Relaxed crystal structures

GdTaB4 (P6/mmm), relaxed in r2SCAN:
{"group": "P6/mmm", "cell": {"a": 3.136, "c": 7.366}, "sites": [["Gd", "1a", 0, 0, 0], ["Ta", "1b", 0, 0, 0.5], ["B", "4h", "1/3", "2/3", 0.2762]]}

GdC6 (P6/mmm), relaxed in r2SCAN:
{"group": "P6/mmm", "cell": {"a": 4.314, "c": 4.595}, "sites": [["Gd", "1a", 0, 0, 0], ["C", "6k", 0.3328, 0, 0.5]]}

GdSc2B6 (P6/mmm), relaxed in r2SCAN:
{"group": "P6/mmm", "cell": {"a": 5.552, "c": 3.68}, "sites": [["Gd", "1a", 0, 0, 0], ["Sc", "2c", "1/3", "2/3", 0], ["B", "6k", 0.3399, 0, 0.5]]}

GdVB4 (P6/mmm), relaxed in r2SCAN:
{"group": "P6/mmm", "cell": {"a": 3.08, "c": 7.145}, "sites": [["Gd", "1a", 0, 0, 0], ["V", "1b", 0, 0, 0.5], ["B", "4h", "1/3", "2/3", 0.2893]]}
